Relaxed structures from a DFT study of interstitial H in amorphous In-Ga-Zn oxide (In:Ga:Zn = 10:1:1)

They can include metastable forms and reference structures, such as a clean host or a free molecule. Learned potentials proposed many of the starting structures, and made any amorphous part.

A periodic cell (Ga6HIn60O105Zn6, charge +1), relaxed in HSE06:
178
Lattice="13.3636 0 0 0 13.3636 0 0 0 13.3636" pbc="T T T"
O 0.415 1.885 0.023
In 6.424 9.98 0.133
In 4.252 3.308 0.175
O 3.406 8.13 0.237
In 10.64 3.585 0.31
O 0.879 6.148 0.574
In 8.121 6.398 0.644
O 2.283 13.086 0.814
O 11.097 1.573 0.94
O 4.284 5.511 0.903
O 1.512 9.995 0.888
O 12.489 4.186 1.069
In 7.654 3.281 1.194
O 4.629 10.63 1.235
Zn 8.295 12.597 1.194
O 2.558 3.082 1.343
O 6.713 8.161 1.294
O 10.071 9.559 1.387
In 2.679 6.714 1.571
H 10.625 8.8 1.657
In 13.14 9.319 1.679
O 7.903 1.139 1.787
O 5.659 2.857 1.811
O 7.463 10.942 1.776
O 4.694 0.044 1.887
In 12.918 2.23 1.977
O 7.127 5.145 1.998
O 10.092 12.684 2.063
In 2.72 1.184 2.292
O 9.593 3.34 2.292
O 12.135 7.664 2.259
In 2.928 10.006 2.36
In 13.015 5.73 2.548
Zn 5.17 4.658 2.596
In 8.182 9.115 2.669
In 9.849 1.27 2.832
O 8.832 7.1 2.753
Zn 5.495 7.855 2.828
In 6.138 1.043 2.908
O 12.545 10.9 2.865
O 3.629 8.113 3.005
In 5.598 11.288 2.962
O 0.813 1.133 3.208
In 10.546 11.056 3.155
O 1.594 6.338 3.306
O 0.415 3.859 3.414
Zn 10.659 7.411 3.533
O 1.404 9.332 3.741
O 11.627 2.15 3.783
O 3.624 11.346 3.809
O 11.398 5.704 3.927
O 5.56 6.164 3.854
O 6.406 9.381 3.861
O 4.008 3.766 4.044
In 7.649 5.895 3.977
O 9.887 9.194 4.063
O 6.638 12.588 4.064
In 10.478 3.918 4.227
O 3.423 1.033 4.311
In 2.169 4.582 4.312
In 0.244 10.749 4.599
O 8.467 4.211 4.737
O 9.137 1.186 4.879
O 6.08 1.654 4.859
In 0.134 2.3 4.876
In 2.529 7.903 4.892
Ga 3.05 12.7 4.901
O 10.269 11.614 5.116
Ga 4.452 2.47 5.289
O 1.281 12.301 5.425
O 3.08 5.991 5.708
In 7.611 2.682 5.822
In 5.168 5.751 5.906
O 6.935 6.999 5.932
In 6.247 9.012 5.913
Ga 9.592 13.086 5.922
O 12.412 9.855 5.966
O 1.305 3.737 6.074
In 10.274 9.69 6.135
In 6.226 12.756 6.057
O 11.277 3.757 6.201
O 0.932 7.443 6.243
O 4.084 8.851 6.206
O 5.757 3.759 6.301
O 4.064 12.501 6.431
O 13.348 1.384 6.758
Ga 12.863 8.315 6.879
O 8.306 9.148 6.851
O 8.138 12.542 6.916
O 3.63 2.251 6.962
O 11.13 7.621 6.952
O 6.04 10.764 7.044
In 11.197 2.017 7.237
O 10.748 0.054 7.336
In 1.602 5.701 7.323
O 9.02 5.454 7.396
In 11.151 5.528 7.405
In 0.687 12.692 7.367
O 8.775 2.361 7.501
In 3.889 10.571 7.527
O 6.157 0.856 7.576
In 1.606 2.523 7.833
In 8.096 7.197 7.864
O 5.009 5.742 7.962
O 1.832 10.864 8.124
In 4.194 0.497 8.184
O 13.105 5.209 8.188
O 10.32 10.424 8.166
In 8.044 10.817 8.16
In 4.705 3.686 8.259
O 2.075 0.434 8.481
O 2.605 4.288 8.703
O 13.042 8.741 8.654
In 7.932 0.793 8.752
In 8.64 3.973 8.918
O 2.371 6.978 8.883
O 6.521 7.9 9.019
In 4.51 7.376 9.058
O 12.975 12.56 9.114
O 11.676 2.31 9.195
In 10.96 12.184 9.246
O 4.128 12.046 9.264
In 1.582 8.909 9.399
O 3.803 9.33 9.372
O 6.385 3.491 9.533
O 10.683 4.92 9.464
In 11.14 8.897 9.452
O 8.947 12.431 9.514
O 4.129 2.027 9.688
O 9.228 8.002 9.697
O 0.818 2.553 9.88
In 12.604 4.133 9.978
O 7.026 10.552 9.954
In 2.1 12.017 10.027
Zn 13.087 0.903 10.127
O 8.114 5.559 10.129
O 8.828 2.24 10.167
O 6.743 0.27 10.416
In 2.375 5.522 10.52
In 5.031 10.746 10.645
Ga 10.539 2.07 10.671
In 7.411 8.516 10.806
O 4.445 6.112 10.889
In 9.899 6.241 10.917
O 1.068 10.393 10.912
O 11.283 0.403 11.046
In 5.791 1.899 11.035
In 2.538 1.983 11.026
In 6.385 5.006 11.03
O 11.64 7.427 10.967
O 11.086 10.444 10.963
O 1.403 0.213 11.293
O 1.69 7.796 11.342
In 7.868 12.047 11.31
O 0.425 5.176 11.395
O 11.314 3.372 11.709
O 5.518 8.987 11.819
Zn 12.801 10.717 11.892
O 3.369 11.297 11.864
O 2.732 3.872 11.979
In 13.277 7.149 12.215
O 6.861 6.648 12.28
O 8.295 9.773 12.277
O 4.162 1.317 12.399
O 6.034 3.474 12.41
In 2.383 9.524 12.431
O 6.032 11.789 12.428
In 10.298 9.128 12.572
In 4.92 7.099 12.769
O 9.665 7.139 12.823
O 9.062 12.723 12.811
Ga 0.877 0.102 13.101
O 12.447 9.046 13.051
O 12.813 12.281 13.093
In 10.999 13.245 13.12
O 8.804 4.403 13.21
In 0.997 3.999 13.267
In 4.222 12.647 13.342

A periodic cell (Ga6HIn60O105Zn6, charge +1), relaxed in r2SCAN:
178
Lattice="13.3636 0 0 0 13.3636 0 0 0 13.3636" pbc="T T T"
O 0.416 1.83 0.003
In 4.178 12.632 0.011
In 6.34 9.992 0.14
In 4.244 3.308 0.193
In 10.604 3.563 0.275
O 3.454 8.176 0.25
O 0.893 6.09 0.577
In 8.158 6.419 0.618
O 11.083 1.562 0.91
O 4.263 5.519 0.916
O 2.231 13.03 0.868
O 12.478 4.122 1.033
O 1.403 9.806 0.959
In 7.592 3.295 1.08
Zn 8.262 12.598 1.182
O 6.674 8.164 1.255
O 4.543 10.632 1.26
O 2.525 3.083 1.352
O 10.151 9.745 1.431
In 2.659 6.765 1.523
In 12.797 9.447 1.506
O 7.866 1.154 1.728
O 7.391 10.979 1.747
O 5.617 2.869 1.835
O 4.646 0.043 1.923
In 12.897 2.17 1.943
O 7.111 5.155 1.942
O 10.075 12.726 2.034
O 9.539 3.36 2.221
In 2.698 1.183 2.316
O 12.337 7.675 2.366
In 2.853 9.957 2.402
In 12.902 5.663 2.457
Zn 5.182 4.678 2.603
O 8.848 7.12 2.643
In 8.266 9.168 2.555
In 9.804 1.297 2.797
Zn 5.51 7.868 2.819
In 6.131 1.044 2.897
O 12.58 10.974 2.875
In 5.571 11.27 2.984
O 3.627 8.054 3.054
In 10.536 11.062 3.117
O 0.797 1.191 3.253
O 1.425 6.487 3.298
O 0.461 3.962 3.423
Zn 10.688 7.513 3.356
H 1.108 7.393 3.529
O 11.608 2.199 3.728
O 11.28 5.722 3.82
O 5.584 6.171 3.843
O 6.447 9.37 3.836
In 7.694 5.927 3.925
O 3.606 11.288 3.871
O 1.493 9.241 3.951
O 6.672 12.583 4.038
O 4.002 3.791 4.057
O 9.878 9.167 4.084
In 10.42 3.927 4.205
O 3.416 1.032 4.333
In 2.177 4.639 4.369
In 0.251 10.71 4.604
O 8.413 4.185 4.698
O 9.146 1.199 4.875
O 6.063 1.628 4.867
In 0.063 2.411 4.897
Ga 3.045 12.694 4.922
In 2.751 8.051 5.146
O 10.264 11.606 5.092
Ga 4.438 2.466 5.293
O 1.274 12.303 5.411
O 3.127 6.028 5.696
In 7.607 2.659 5.84
In 5.242 5.737 5.901
O 7.013 6.979 5.904
In 6.387 9.031 5.909
Ga 9.627 13.085 5.912
O 12.421 9.851 5.994
In 6.256 12.803 6.035
O 11.362 3.736 6.14
O 1.303 3.798 6.107
In 10.292 9.67 6.124
O 5.765 3.735 6.313
O 0.989 7.462 6.29
O 4.252 8.815 6.385
O 4.09 12.523 6.439
O 13.355 1.414 6.76
Ga 12.892 8.321 6.913
O 8.341 9.132 6.875
O 8.168 12.594 6.931
O 3.613 2.265 6.968
O 11.161 7.612 7.02
O 6.1 10.811 7.024
In 11.18 2.009 7.236
O 10.823 0.009 7.311
O 9.04 5.4 7.337
In 0.661 12.703 7.347
In 11.169 5.506 7.4
In 1.608 5.696 7.356
O 8.839 2.34 7.497
O 6.174 0.924 7.562
In 3.968 10.621 7.583
In 1.595 2.525 7.856
In 8.122 7.143 7.888
O 5.063 5.735 7.965
O 1.865 10.857 8.095
In 4.206 0.518 8.188
O 13.11 5.182 8.211
O 10.337 10.41 8.164
In 8.078 10.827 8.169
In 4.715 3.683 8.279
O 2.073 0.431 8.481
O 2.618 4.289 8.727
O 13.068 8.799 8.674
In 7.939 0.775 8.752
In 8.662 3.947 8.918
O 2.412 6.982 8.879
In 4.543 7.397 9.036
O 6.536 7.955 8.966
O 13.021 12.528 9.148
O 11.678 2.257 9.203
O 4.135 12.075 9.285
In 10.983 12.15 9.265
O 10.648 4.854 9.447
In 1.617 8.906 9.398
O 3.813 9.349 9.402
In 11.146 8.855 9.469
O 8.963 12.424 9.526
O 6.409 3.458 9.557
O 4.138 2.029 9.711
O 9.222 8 9.705
O 0.815 2.539 9.909
O 7.004 10.558 9.943
In 12.586 4.115 10.001
O 8.091 5.603 10.037
In 2.066 12.013 10.004
Zn 13.088 0.889 10.146
O 8.818 2.207 10.195
O 6.708 0.224 10.39
In 2.406 5.537 10.55
Ga 10.537 2.01 10.68
In 5.01 10.766 10.677
O 11.731 7.232 10.787
In 7.409 8.528 10.795
O 4.485 6.108 10.891
In 9.892 6.231 10.915
O 1.054 10.368 10.912
In 2.537 1.961 11.047
In 6.415 4.994 11.032
O 11.022 10.454 10.952
O 11.303 0.351 11.068
In 5.809 1.871 11.062
O 1.39 0.183 11.31
In 7.855 12.019 11.316
O 0.448 5.121 11.413
O 1.715 7.751 11.358
O 11.326 3.328 11.697
O 5.503 8.98 11.801
Zn 12.754 10.71 11.787
O 3.318 11.298 11.887
O 2.779 3.864 11.983
O 6.904 6.662 12.244
In 13.262 7.1 12.174
O 8.223 9.836 12.288
O 4.158 1.312 12.431
O 5.985 11.81 12.437
O 6.095 3.454 12.466
In 2.33 9.521 12.471
In 10.2 9.257 12.735
In 4.96 7.104 12.784
O 9.691 7.208 12.788
O 9.019 12.777 12.801
O 12.384 8.995 12.892
Ga 0.856 0.036 13.107
O 8.807 4.455 13.108
O 12.801 12.183 13.117
In 10.98 13.181 13.157
In 1.013 3.957 13.259

A periodic cell (Ga6HIn60O105Zn6, charge +1), relaxed in HSE06:
178
Lattice="13.3636 0 0 0 13.3636 0 0 0 13.3636" pbc="T T T"
In 6.354 9.995 0.141
In 4.254 3.288 0.18
O 3.443 8.165 0.237
In 10.613 3.549 0.28
O 0.896 6.077 0.565
In 8.146 6.406 0.623
O 2.236 13.042 0.83
O 11.08 1.551 0.905
O 4.254 5.519 0.914
O 12.484 4.107 1.038
O 1.421 9.816 0.971
In 7.622 3.286 1.152
Zn 8.29 12.59 1.196
O 2.542 3.057 1.32
O 6.687 8.178 1.268
O 4.558 10.632 1.264
O 10.108 9.737 1.448
In 2.66 6.756 1.508
In 12.84 9.413 1.528
O 7.866 1.145 1.764
O 5.634 2.873 1.822
O 7.386 10.979 1.757
O 4.633 0.082 1.885
In 12.887 2.158 1.933
O 7.121 5.153 1.964
O 10.082 12.721 2.072
In 2.702 1.173 2.292
O 9.56 3.326 2.253
O 12.344 7.652 2.36
In 2.872 9.948 2.404
In 12.908 5.643 2.458
Zn 5.174 4.678 2.597
In 8.264 9.162 2.557
O 8.835 7.119 2.658
In 9.814 1.28 2.819
Zn 5.511 7.863 2.824
In 6.114 1.038 2.893
O 12.578 10.925 2.889
O 3.622 8.048 3.044
In 5.58 11.243 2.987
In 10.543 11.046 3.123
O 0.804 1.19 3.219
O 1.436 6.475 3.275
Zn 10.686 7.503 3.346
O 0.484 3.961 3.43
H 1.125 7.374 3.513
O 11.631 2.2 3.739
O 11.282 5.7 3.786
O 6.452 9.372 3.845
O 3.608 11.299 3.841
In 7.692 5.926 3.928
O 5.597 6.166 3.856
O 1.504 9.244 3.952
O 3.985 3.795 4.056
O 9.879 9.166 4.093
O 6.598 12.593 4.056
In 10.434 3.921 4.212
O 3.412 1.023 4.319
In 2.176 4.648 4.387
In 0.255 10.693 4.612
O 8.435 4.215 4.717
O 6.072 1.669 4.842
O 9.152 1.199 4.875
In 0.105 2.383 4.866
Ga 3.052 12.686 4.912
In 2.745 8.057 5.148
O 10.267 11.604 5.096
Ga 4.438 2.469 5.279
O 1.281 12.277 5.417
O 3.119 6.043 5.69
In 7.606 2.683 5.82
In 5.236 5.748 5.904
O 6.985 7.003 5.926
In 6.376 9.042 5.907
Ga 9.618 13.084 5.905
O 12.426 9.849 6.001
O 1.302 3.793 6.106
In 10.296 9.674 6.125
In 6.247 12.777 6.054
O 11.309 3.759 6.166
O 5.761 3.752 6.31
O 1.003 7.48 6.318
O 4.236 8.86 6.348
O 4.08 12.505 6.439
O 0 1.413 6.731
Ga 12.89 8.322 6.927
O 8.336 9.148 6.882
O 8.162 12.575 6.917
O 3.622 2.264 6.957
O 11.172 7.602 6.987
O 6.093 10.799 7.038
In 11.198 2.023 7.224
O 10.783 0.049 7.313
In 0.688 12.697 7.347
O 9.03 5.441 7.386
In 11.159 5.519 7.416
In 1.608 5.709 7.367
O 8.79 2.363 7.49
O 6.161 0.878 7.569
In 3.96 10.616 7.592
In 1.603 2.524 7.836
O 5 5.747 7.95
In 8.119 7.184 7.882
O 1.871 10.864 8.124
In 4.197 0.51 8.178
O 13.11 5.196 8.203
O 10.337 10.411 8.169
In 8.076 10.836 8.171
In 4.713 3.689 8.262
O 2.076 0.433 8.468
In 7.939 0.79 8.744
O 2.616 4.286 8.71
O 13.058 8.792 8.69
In 8.659 3.964 8.918
O 2.397 6.976 8.915
O 6.539 7.893 9.026
In 4.536 7.381 9.07
O 12.989 12.547 9.1
O 11.691 2.285 9.184
In 10.967 12.17 9.232
O 4.142 12.069 9.292
O 10.667 4.87 9.45
In 1.604 8.904 9.424
O 3.816 9.335 9.395
O 6.383 3.485 9.548
In 11.146 8.88 9.5
O 8.954 12.43 9.514
O 4.132 2.023 9.687
O 9.228 7.999 9.701
O 0.826 2.543 9.882
O 7.014 10.556 9.946
In 12.599 4.127 9.986
In 2.09 12.007 10.015
Zn 13.091 0.893 10.111
O 8.122 5.553 10.119
O 8.836 2.222 10.159
O 6.744 0.264 10.406
In 2.408 5.497 10.535
Ga 10.548 2.042 10.655
In 5.018 10.747 10.676
O 11.727 7.259 10.821
In 7.422 8.531 10.81
O 4.467 6.101 10.9
In 9.907 6.247 10.906
O 1.054 10.39 10.919
O 11.293 0.376 11.04
In 5.79 1.885 11.038
In 2.54 1.959 11.022
In 6.41 4.99 11.046
O 11.016 10.444 10.975
O 1.396 0.189 11.286
In 7.851 12.036 11.31
O 0.459 5.129 11.398
O 1.696 7.795 11.374
O 11.321 3.343 11.696
O 5.518 8.979 11.808
Zn 12.748 10.707 11.808
O 3.334 11.282 11.884
O 2.766 3.845 11.973
In 13.272 7.102 12.172
O 6.876 6.644 12.274
O 8.228 9.821 12.293
O 4.154 1.303 12.398
O 6.06 3.449 12.434
O 5.986 11.8 12.424
In 2.325 9.534 12.481
In 4.945 7.106 12.773
O 9.664 7.201 12.786
In 10.195 9.242 12.766
O 9.037 12.734 12.803
O 12.38 8.996 12.927
Ga 0.858 0.053 13.084
O 12.792 12.221 13.094
In 10.98 13.207 13.112
O 8.807 4.42 13.178
In 1.022 3.949 13.258
O 0.409 1.838 13.362
In 4.184 12.637 13.359

A periodic cell (Ga6HIn60O105Zn6, charge +1), relaxed in r2SCAN:
178
Lattice="13.3636 0 0 0 13.3636 0 0 0 13.3636" pbc="T T T"
O 0.382 1.792 0.048
In 4.193 12.627 0.006
In 6.346 9.995 0.131
In 4.242 3.312 0.204
O 3.446 8.162 0.234
In 10.696 3.659 0.35
O 0.825 6.549 0.486
In 8.163 6.437 0.601
O 4.25 5.513 0.892
O 1.393 9.839 0.945
O 2.242 12.999 0.864
O 11.104 1.628 0.954
In 7.635 3.315 1.084
O 12.617 4.234 1.122
H 0.136 6.936 1.09
Zn 8.269 12.622 1.183
O 6.707 8.18 1.257
O 4.556 10.653 1.254
O 2.501 3.07 1.353
O 10.19 9.727 1.409
In 12.796 9.426 1.5
In 2.707 6.799 1.607
O 7.903 1.196 1.744
O 7.418 10.986 1.734
O 5.647 2.883 1.817
O 4.649 0.098 1.9
O 7.124 5.168 1.934
In 12.92 2.19 2.014
O 10.094 12.76 2.02
O 12.362 7.517 2.19
In 2.704 1.151 2.311
O 9.609 3.428 2.273
In 2.828 10.041 2.406
In 8.285 9.165 2.545
Zn 5.203 4.69 2.582
O 8.873 7.105 2.63
In 9.827 1.329 2.819
Zn 5.522 7.896 2.818
In 6.146 1.063 2.892
In 12.99 5.599 2.866
O 12.569 10.947 2.863
O 3.647 8.144 3.034
In 5.594 11.261 2.983
In 10.533 11.076 3.084
O 0.794 1.071 3.243
O 1.623 6.248 3.279
Zn 10.714 7.496 3.27
O 0.449 3.778 3.515
O 11.615 2.168 3.802
O 5.573 6.188 3.821
O 6.475 9.38 3.829
O 3.624 11.385 3.83
In 7.692 5.928 3.921
O 1.511 9.372 3.949
O 11.283 5.775 4.031
O 9.924 9.155 4.037
O 6.693 12.591 4.014
O 4.093 3.762 4.062
In 10.426 3.919 4.293
In 2.245 4.535 4.348
O 3.377 1.07 4.354
In 0.224 10.761 4.619
O 8.4 4.184 4.708
O 9.135 1.209 4.885
O 6.073 1.593 4.881
In 0.126 2.24 4.942
Ga 3.026 12.723 4.933
In 2.595 7.913 4.977
O 10.258 11.617 5.059
Ga 4.463 2.443 5.317
O 1.25 12.351 5.436
O 3.124 5.977 5.726
In 7.609 2.649 5.854
In 5.226 5.719 5.885
O 6.997 6.963 5.886
In 6.313 9.001 5.894
O 12.387 9.807 5.946
Ga 9.621 13.085 5.907
In 6.251 12.798 6.017
O 1.329 3.735 6.119
In 10.261 9.676 6.084
O 11.326 3.744 6.219
O 0.89 7.358 6.213
O 5.777 3.719 6.322
O 4.159 8.793 6.281
O 4.081 12.531 6.437
O 13.351 1.383 6.835
O 8.312 9.128 6.83
Ga 12.876 8.301 6.891
O 8.159 12.575 6.91
O 3.631 2.247 6.99
O 6.07 10.796 6.994
O 11.13 7.637 7.128
O 10.812 0.008 7.309
In 11.173 2.006 7.285
In 1.599 5.659 7.327
O 9.035 5.402 7.356
In 11.161 5.515 7.448
In 0.676 12.687 7.4
O 8.834 2.334 7.52
In 3.94 10.59 7.521
O 6.185 0.907 7.566
In 1.61 2.515 7.891
In 8.095 7.146 7.865
O 5.101 5.717 7.963
O 10.307 10.436 8.111
In 8.054 10.816 8.138
O 1.858 10.876 8.096
In 4.224 0.501 8.203
O 13.113 5.172 8.246
In 4.728 3.673 8.282
O 2.086 0.434 8.53
O 13.087 8.832 8.634
O 2.628 4.278 8.743
In 7.941 0.779 8.768
O 2.398 6.972 8.829
In 8.648 3.948 8.932
O 6.509 7.977 8.932
In 4.523 7.386 8.985
O 11.677 2.263 9.249
O 13.001 12.534 9.182
O 4.136 12.053 9.268
In 10.968 12.148 9.262
In 1.633 8.925 9.355
In 11.117 8.86 9.36
O 3.814 9.344 9.359
O 10.635 4.839 9.488
O 8.956 12.428 9.52
O 6.423 3.449 9.556
O 4.161 2.024 9.721
O 9.187 8.021 9.677
O 7.005 10.566 9.926
O 0.817 2.543 9.951
In 12.59 4.118 10.029
O 8.065 5.621 10.025
In 2.091 12.009 10.034
Zn 13.078 0.89 10.186
O 8.826 2.225 10.23
O 6.711 0.229 10.401
In 2.401 5.539 10.53
Ga 10.541 2.045 10.738
O 11.692 7.255 10.671
In 5.013 10.755 10.653
In 7.393 8.537 10.769
O 4.471 6.106 10.867
In 9.859 6.258 10.892
O 1.051 10.367 10.911
O 11.021 10.453 10.887
In 2.559 1.94 11.043
In 6.391 5.002 11.014
O 11.3 0.381 11.114
In 5.829 1.879 11.079
O 1.392 0.18 11.334
O 1.752 7.77 11.276
In 7.865 12.02 11.316
O 0.45 5.152 11.465
O 11.387 3.344 11.761
O 5.504 8.981 11.791
Zn 12.737 10.747 11.752
O 3.328 11.288 11.877
O 2.755 3.858 11.997
In 13.241 7.211 11.981
O 6.889 6.659 12.243
O 8.221 9.854 12.266
O 4.163 1.318 12.438
O 5.989 11.809 12.425
O 6.095 3.474 12.462
In 2.323 9.515 12.471
In 10.2 9.288 12.693
In 4.938 7.096 12.757
O 9.685 7.237 12.754
O 9.027 12.791 12.804
O 12.373 9.03 12.861
Ga 0.85 0.006 13.127
O 8.869 4.473 13.139
O 12.78 12.183 13.121
In 0.974 3.855 13.214
In 10.983 13.235 13.197

A periodic cell (Ga6HIn60O105Zn6, charge +1), relaxed in HSE06:
178
Lattice="13.3636 0 0 0 13.3636 0 0 0 13.3636" pbc="T T T"
O 0.363 1.781 0.048
In 6.358 9.998 0.131
In 4.251 3.29 0.191
O 3.437 8.152 0.223
In 10.706 3.637 0.352
O 0.803 6.589 0.487
In 8.15 6.423 0.607
O 2.248 13.006 0.833
O 4.233 5.511 0.894
O 11.106 1.619 0.958
O 1.413 9.85 0.955
O 12.633 4.214 1.107
H 0.119 6.963 1.096
In 7.673 3.309 1.171
Zn 8.296 12.615 1.193
O 2.511 3.029 1.308
O 6.716 8.193 1.267
O 4.569 10.653 1.257
O 10.136 9.725 1.424
In 12.837 9.407 1.511
In 2.7 6.796 1.595
O 7.411 10.987 1.742
O 7.905 1.185 1.784
O 5.667 2.886 1.805
O 4.641 0.134 1.862
In 12.917 2.184 2.016
O 7.132 5.168 1.958
O 10.106 12.754 2.044
O 12.37 7.522 2.202
In 2.706 1.138 2.294
O 9.628 3.393 2.303
In 2.847 10.03 2.409
In 8.281 9.16 2.544
Zn 5.191 4.689 2.577
O 8.858 7.105 2.646
In 9.841 1.31 2.839
In 12.994 5.583 2.837
Zn 5.52 7.89 2.822
In 6.129 1.056 2.889
O 12.565 10.902 2.878
O 3.639 8.131 3.027
In 5.602 11.238 2.984
In 10.539 11.062 3.085
O 0.802 1.075 3.226
O 1.613 6.226 3.246
Zn 10.71 7.49 3.267
O 0.458 3.774 3.514
O 11.632 2.168 3.813
O 5.586 6.181 3.834
O 6.475 9.379 3.834
O 3.628 11.393 3.801
In 7.689 5.931 3.928
O 4.06 3.758 4.049
O 11.292 5.749 3.984
O 9.916 9.158 4.048
O 1.532 9.382 3.956
O 6.625 12.599 4.029
O 3.383 1.052 4.339
In 10.438 3.914 4.299
In 2.233 4.554 4.357
In 0.226 10.741 4.625
O 8.422 4.214 4.726
O 9.141 1.211 4.883
O 6.082 1.63 4.86
In 0.154 2.229 4.921
Ga 3.033 12.709 4.924
In 2.602 7.934 4.99
O 10.262 11.621 5.057
Ga 4.459 2.447 5.298
O 1.257 12.321 5.444
O 3.117 5.997 5.713
In 7.607 2.673 5.835
In 5.218 5.734 5.889
O 6.973 6.987 5.904
In 6.306 9.014 5.889
O 12.387 9.799 5.947
Ga 9.614 13.087 5.901
In 6.244 12.779 6.031
O 1.332 3.743 6.117
In 10.262 9.691 6.083
O 11.282 3.762 6.243
O 0.913 7.385 6.244
O 5.769 3.738 6.31
O 4.153 8.834 6.253
O 4.075 12.511 6.436
O 0 1.387 6.809
O 8.309 9.142 6.837
Ga 12.875 8.303 6.905
O 8.155 12.555 6.891
O 3.639 2.245 6.977
O 6.065 10.785 7.004
O 11.142 7.626 7.125
O 10.777 0.044 7.311
In 11.186 2.018 7.278
In 1.603 5.672 7.335
O 9.028 5.44 7.407
In 0.701 12.687 7.4
O 8.789 2.356 7.513
In 11.155 5.523 7.473
In 3.937 10.585 7.531
O 6.176 0.862 7.573
In 1.619 2.518 7.872
O 5.037 5.725 7.949
In 8.097 7.186 7.857
O 10.305 10.435 8.111
In 8.052 10.828 8.138
O 1.869 10.883 8.122
In 4.216 0.492 8.189
O 13.117 5.181 8.242
In 4.727 3.676 8.262
O 2.09 0.437 8.518
O 13.085 8.834 8.647
O 2.627 4.272 8.727
In 7.943 0.794 8.761
In 8.644 3.963 8.936
O 2.387 6.962 8.866
In 4.517 7.369 9.023
O 6.513 7.913 8.99
O 12.97 12.552 9.135
O 11.691 2.287 9.233
In 10.955 12.152 9.242
O 4.145 12.05 9.277
In 1.626 8.925 9.377
In 11.118 8.876 9.377
O 3.817 9.33 9.351
O 6.401 3.475 9.544
O 10.656 4.854 9.497
O 8.949 12.434 9.508
O 4.159 2.016 9.694
O 9.192 8.017 9.675
O 0.829 2.543 9.93
O 7.013 10.565 9.924
In 12.605 4.125 10.02
In 2.116 12.002 10.042
O 8.095 5.571 10.11
Zn 13.08 0.89 10.158
O 8.848 2.238 10.195
O 6.751 0.267 10.418
In 2.402 5.5 10.518
Ga 10.554 2.07 10.716
O 11.69 7.286 10.705
In 5.022 10.738 10.652
In 7.406 8.544 10.779
O 4.452 6.098 10.877
In 9.874 6.275 10.886
O 1.055 10.39 10.918
O 11.019 10.451 10.887
In 2.568 1.928 11.013
In 6.384 4.999 11.027
O 11.295 0.405 11.099
In 5.81 1.889 11.054
O 1.399 0.179 11.313
O 1.734 7.812 11.289
In 7.863 12.035 11.31
O 0.465 5.154 11.46
O 11.387 3.354 11.759
O 5.521 8.978 11.797
Zn 12.73 10.746 11.76
O 3.345 11.271 11.875
O 2.743 3.831 11.981
In 13.248 7.218 11.985
O 6.859 6.637 12.276
O 8.227 9.846 12.264
O 4.161 1.303 12.403
O 6.048 3.469 12.425
O 5.992 11.799 12.412
In 2.32 9.526 12.479
In 10.193 9.274 12.72
In 4.922 7.095 12.752
O 9.657 7.231 12.753
O 9.046 12.756 12.805
O 12.357 9.041 12.89
Ga 0.853 0.009 13.107
O 12.77 12.209 13.103
In 0.979 3.808 13.193
O 8.872 4.44 13.211
In 10.985 13.256 13.17
In 4.199 12.629 13.355
